Relaxed structures: Ca3PBr3

The amount of Cu in Ca3PBr3 was varied, by putting it in place of one Ca atom in cells of 49, 28 and 14 atoms. In each cell the atoms and the lattice relaxed.

Ca3PBr3 (Pm-3m), relaxed in r2SCAN+D3(BJ) (VASP):
{"group": "Pm-3m", "cell": {"a": 5.836}, "sites": [["Br", "3d", 0, 0, 0.5], ["Ca", "3c", 0, 0.5, 0.5], ["P", "1b", 0.5, 0.5, 0.5]]}

Ca3PBr3 (Pm-3m), relaxed in TM (VASP):
{"group": "Pm-3m", "cell": {"a": 5.83}, "sites": [["Br", "3d", 0, 0, 0.5], ["Ca", "3c", 0, 0.5, 0.5], ["P", "1b", 0.5, 0.5, 0.5]]}

Cu substituting for Ca in Ca3PBr3 (Pm-3m), 4.76% Cu, spin-polarized, relaxed in r2SCAN (our DFT code) (doubtful: the result may have an error that comes from the set-up or the analysis):
49
Lattice="5.8505 -5.8477 -5.8425 -5.9121 -0.0127 -11.7331 11.7683 5.8801 0.034" pbc="T T T"
Br 5.845 -2.914 -17.528
Cu -1.11 -3.459 -15.202
P 3.066 -2.92 -14.637
Ca 5.987 -2.918 -14.606
Br 5.82 -0.013 -14.627
Ca 8.777 0.016 -14.616
Br 11.752 0.166 -14.641
Br 0.023 -2.921 -11.748
Ca 2.894 -2.916 -11.659
Br 5.86 -2.909 -11.68
Br -2.94 -0.001 -11.727
Br 2.96 0.015 -11.704
Br 8.794 0.018 -11.693
Ca 2.951 2.942 -11.722
Ca 8.897 2.945 -11.717
Br 5.891 2.959 -11.711
Ca -0.009 -2.932 -8.854
P 2.943 -2.916 -8.768
P 8.799 -2.909 -8.755
Ca -2.948 -0.041 -8.803
Br 0.006 0.019 -8.773
Ca 2.959 0.002 -8.777
Ca 8.819 0.024 -8.765
P 2.966 2.944 -8.775
Ca 5.899 3.008 -8.792
P 8.817 2.955 -8.776
Ca 5.87 -2.919 -8.707
Br 5.884 0.037 -8.741
Br 11.755 0.008 -8.745
Ca 14.696 0.032 -8.748
Ca 2.903 -2.912 -5.872
Ca 8.804 -2.91 -5.871
Br -2.915 0.003 -5.873
Br 2.946 0.015 -5.853
Br 5.885 2.996 -5.855
Br 11.74 2.956 -5.863
Br 8.826 0.02 -5.835
Br 14.671 0.027 -5.821
Ca 2.955 2.94 -5.826
Ca 8.818 2.952 -5.848
Br 5.889 -2.928 -5.705
Br 0.026 0.004 -2.916
Ca 3.02 -0.007 -2.926
Br 5.907 -0.004 -2.915
Ca 8.769 0.063 -2.905
Ca 5.889 2.892 -2.907
Ca 11.709 2.946 -2.92
P 8.82 2.958 -2.911
P 14.53 2.955 -2.897

Cu substituting for Ca in Ca3PBr3 (Pm-3m), 4.76% Cu, spin-polarized, relaxed in PBEsol (our DFT code) (doubtful: the result may have an error that comes from the set-up or the analysis):
49
Lattice="5.7843 -5.7777 -5.7737 -5.8424 -0.0182 -11.5866 11.6338 5.8078 0.0342" pbc="T T T"
Cu -1.073 -3.441 -15.02
P 3.054 -2.894 -14.455
Br 5.771 -0.003 -14.453
Ca 5.86 -2.89 -14.428
Ca 8.675 0.001 -14.438
Br 11.607 0.164 -14.449
Br 0.011 -2.892 -11.611
Ca 2.862 -2.888 -11.578
Br -2.933 -0.007 -11.583
Br 2.953 0.01 -11.558
Br 0.015 2.891 -11.557
Ca 2.918 2.894 -11.577
Br 5.829 2.919 -11.568
Ca 8.795 2.91 -11.563
Br 5.804 -2.876 -11.518
Ca 8.7 -2.876 -11.525
Br 8.678 0.017 -11.547
Ca -0.006 -2.9 -8.756
P 2.912 -2.888 -8.674
Ca -2.903 0.017 -8.691
Br 0.023 -0.003 -8.664
Ca 2.924 -0.003 -8.674
Ca 8.72 0.023 -8.652
P 2.932 2.902 -8.664
P 8.714 2.926 -8.666
Ca 5.831 2.974 -8.682
Ca 5.804 -2.884 -8.598
P 8.699 -2.872 -8.637
Br 5.818 0.039 -8.613
Br 11.622 0.001 -8.64
Ca 14.53 0.024 -8.648
Ca 2.874 -2.881 -5.811
Br -2.871 -0.006 -5.796
Br 2.905 0.011 -5.78
Br 8.731 0.022 -5.766
Br 14.515 0.024 -5.755
Ca 8.717 2.913 -5.775
Br 11.61 2.912 -5.796
Br 5.815 2.974 -5.781
Ca 8.717 -2.874 -5.737
Br 5.813 -2.884 -5.631
Br 0.029 0 -2.88
Ca 2.985 0.005 -2.886
Br 5.83 -0.01 -2.884
Ca 8.673 -0.001 -2.869
Ca 5.824 2.847 -2.868
P 8.72 2.909 -2.878
Ca 11.571 2.905 -2.889
P 14.369 2.921 -2.867

Cu substituting for Ca in Ca3PBr3 (Pm-3m), 8.33% Cu, spin-polarized, relaxed in r2SCAN (our DFT code):
{"group": "I4/mmm", "cell": {"a": 11.717, "c": 11.507}, "sites": [["Br", "8f", 0.25, 0.25, 0.25], ["Br", "8i", 0, 0.2481, 0], ["Br", "8j", 0, 0.2461, 0.5], ["Ca", "2b", 0, 0, 0.5], ["Ca", "4c", 0, 0.5, 0], ["Ca", "16n", 0, 0.2498, 0.2448], ["Cu", "2a", 0, 0, 0], ["P", "4d", 0, 0.5, 0.25], ["P", "4e", 0, 0, 0.2286]]}

Cu substituting for Ca in Ca3PBr3 (Pm-3m), 8.33% Cu, spin-polarized, relaxed in PBEsol (our DFT code):
{"group": "I4/mmm", "cell": {"a": 11.584, "c": 11.369}, "sites": [["Br", "8f", 0.25, 0.25, 0.25], ["Br", "8i", 0, 0.2495, 0], ["Br", "8j", 0, 0.2463, 0.5], ["Ca", "2b", 0, 0, 0.5], ["Ca", "4c", 0, 0.5, 0], ["Ca", "16n", 0, 0.2494, 0.2447], ["Cu", "2a", 0, 0, 0], ["P", "4d", 0, 0.5, 0.25], ["P", "4e", 0, 0, 0.2269]]}

Cu substituting for Ca in Ca3PBr3 (Pm-3m), 16.7% Cu, spin-polarized, relaxed in r2SCAN (our DFT code):
{"group": "I4/mmm", "cell": {"a": 8.458, "c": 11.121}, "sites": [["Br", "4d", 0, 0.5, 0.25], ["Br", "8h", 0.2344, 0.2344, 0], ["Ca", "2a", 0, 0, 0], ["Ca", "8f", 0.25, 0.25, 0.25], ["Cu", "2b", 0, 0, 0.5], ["P", "4e", 0, 0, 0.2879]]}

Cu substituting for Ca in Ca3PBr3 (Pm-3m), 16.7% Cu, spin-polarized, relaxed in PBEsol (our DFT code):
{"group": "I4mm", "cell": {"a": 8.309, "c": 11.03}, "sites": [["Br", "4b", 0, 0.5, 0.2499], ["Br", "8c", 0.238, 0.238, 0], ["Ca", "2a", 0, 0, 0.0001], ["Ca", "8c", 0.25, 0.25, 0.25], ["Cu", "2a", 0, 0, 0.5], ["P", "2a", 0, 0, 0.2857], ["P", "2a", 0, 0, 0.7143]]}

Cu substituting for Ca in Ca3PBr3 (Pm-3m), 16.7% Cu, spin-polarized, relaxed in r2SCAN+D3(BJ) (VASP):
{"group": "I4mm", "cell": {"a": 8.384, "c": 11.091}, "sites": [["Br", "4b", 0, 0.5, 0.25], ["Br", "8c", 0.2364, 0.2364, 0], ["Ca", "2a", 0, 0, 0], ["Ca", "8c", 0.25, 0.25, 0.25], ["Cu", "2a", 0, 0, 0.5], ["P", "2a", 0, 0, 0.2866], ["P", "2a", 0, 0, 0.7134]]}
